Relaxed structures: Fm-3m Pb(111) on R-3 CaPtF6(01-12)

6 cells of Pb(111) on 2 of CaPtF6(01-12), with [1-21] along [01-1-1]; the film is strained by −3.7% and −4.9% in the plane and +4.8% along its normal. The learned potential PET-MAD placed the film on the substrate, for up to three pairs of terminations. DFT then relaxed up to 6 Å on each side of the interface, with the rest of the substrate held and the rest of the film rigid, and the same atoms of each slab alone.

The interface (Ca10F60Pb30Pt10), relaxed in r2SCAN+rVV10:
110
Lattice="0 5.7775 0 -10.1351 0 0 0 0 46.08" pbc="T T F"
F -6.671 0.218 6.655
F -1.604 0.218 6.655
F -9.07 0.809 7.724
F -4.002 0.809 7.724
F -8.251 3.914 7.673
F -3.183 3.914 7.673
Pt -7.51 5.602 8.319
Pt -2.443 5.602 8.319
Ca -9.995 2.684 8.448
Ca -4.927 2.684 8.448
F -5.953 4.605 8.901
F -0.885 4.605 8.901
F -6.787 1.51 8.963
F -1.72 1.51 8.963
F -8.353 5.184 10.059
F -3.285 5.184 10.059
F -9.25 2.327 10.481
F -4.182 2.327 10.481
F -6.614 2.965 11.514
F -1.546 2.965 11.514
F -5.777 0.303 11.554
F -0.709 0.303 11.554
Pt -5.067 1.999 12.18
Pt 0 1.999 12.18
Ca -7.601 4.888 12.18
Ca -2.534 4.888 12.18
F -8.571 1.044 12.84
F -3.504 1.044 12.84
F -9.427 3.704 12.799
F -4.359 3.704 12.799
F -5.923 1.666 13.897
F -0.856 1.666 13.897
F -6.746 4.555 14.247
F -1.678 4.555 14.247
F -8.31 2.516 15.346
F -3.242 2.516 15.346
F -9.165 5.176 15.305
F -4.098 5.176 15.305
Ca -5.067 1.333 15.965
Ca 0 1.333 15.965
Pt -7.601 4.221 15.965
Pt -2.534 4.221 15.965
F -6.893 0.149 16.583
F -1.825 0.149 16.583
F -6.037 3.267 16.624
F -0.97 3.267 16.624
F -8.457 3.888 17.682
F -3.389 3.888 17.682
F -9.279 1 18.032
F -4.212 1 18.032
F -6.631 1.621 19.09
F -1.564 1.621 19.09
F -5.776 4.739 19.13
F -0.708 4.739 19.13
Ca -7.579 3.53 19.73
Ca -2.536 3.528 19.716
Pt -5.081 0.66 19.758
Pt -0.017 0.662 19.753
F -4.349 2.347 20.402
F -9.426 2.356 20.4
F -8.682 5.398 20.503
F -3.596 5.408 20.484
F -5.904 0.335 21.483
F -0.86 0.335 21.465
F -1.701 3.325 21.671
F -6.702 3.374 21.665
Ca -0.132 4.304 22.724
Ca -5.161 4.328 22.825
F -9.001 2.494 23.341
F -3.855 2.613 23.449
F -8.341 5.413 23.409
F -3.347 5.622 23.398
Pt -7.464 1.353 23.848
Pt -2.35 1.452 23.875
F -0.809 0.22 24.205
F -6.569 3.075 24.325
F -5.953 0.168 24.353
F -1.253 3.054 24.395
Pb -9.513 1.595 25.921
F -4.61 2.62 26.094
Pb -7.675 4.401 26.112
Pb -2.662 1.433 26.665
Pb -6.378 1.646 27.326
Pb -1.016 4.268 27.362
Pb -4.532 4.686 27.409
F -8.589 0.298 27.816
Pb -1.173 0.638 30.051
Pb -4.582 0.773 30.147
Pb -9.604 3.513 30.119
Pb -6.294 3.617 30.082
Pb -2.861 3.555 30.074
Pb -8.022 0.656 30.286
Pb -7.983 2.562 32.973
Pb -4.605 2.562 32.973
Pb -1.226 2.562 32.973
Pb -9.672 5.451 32.973
Pb -6.294 5.451 32.973
Pb -2.916 5.451 32.973
Pb -9.674 1.621 36.011
Pb -6.296 1.621 36.011
Pb -2.917 1.621 36.011
Pb -7.985 4.509 36.011
Pb -4.607 4.509 36.011
Pb -1.228 4.509 36.011
Pb -7.967 0.665 38.936
Pb -4.589 0.665 38.936
Pb -1.21 0.665 38.936
Pb -9.656 3.554 38.936
Pb -6.278 3.554 38.936
Pb -2.899 3.554 38.936

The strained slab of Fm-3m Pb(111) alone (Pb30), relaxed in r2SCAN+rVV10:
30
Lattice="0 5.7775 0 -10.1351 0 0 0 0 25.6" pbc="T T F"
Pb -9.121 1.127 6.994
Pb -5.742 1.127 6.995
Pb -2.364 1.127 6.992
Pb -7.432 4.016 6.997
Pb -4.053 4.016 6.995
Pb -0.675 4.016 6.995
Pb -7.431 0.172 9.771
Pb -4.052 0.172 9.77
Pb -0.674 0.172 9.77
Pb -9.12 3.06 9.771
Pb -5.741 3.061 9.772
Pb -2.363 3.06 9.77
Pb -7.422 2.149 12.799
Pb -4.044 2.149 12.799
Pb -0.665 2.149 12.799
Pb -9.111 5.037 12.799
Pb -5.733 5.037 12.799
Pb -2.354 5.037 12.799
Pb -9.113 1.207 15.837
Pb -5.735 1.207 15.837
Pb -2.356 1.207 15.837
Pb -7.424 4.096 15.837
Pb -4.045 4.096 15.837
Pb -0.667 4.096 15.837
Pb -7.406 0.252 18.762
Pb -4.027 0.252 18.762
Pb -0.649 0.252 18.762
Pb -9.095 3.141 18.762
Pb -5.717 3.141 18.762
Pb -2.338 3.141 18.762
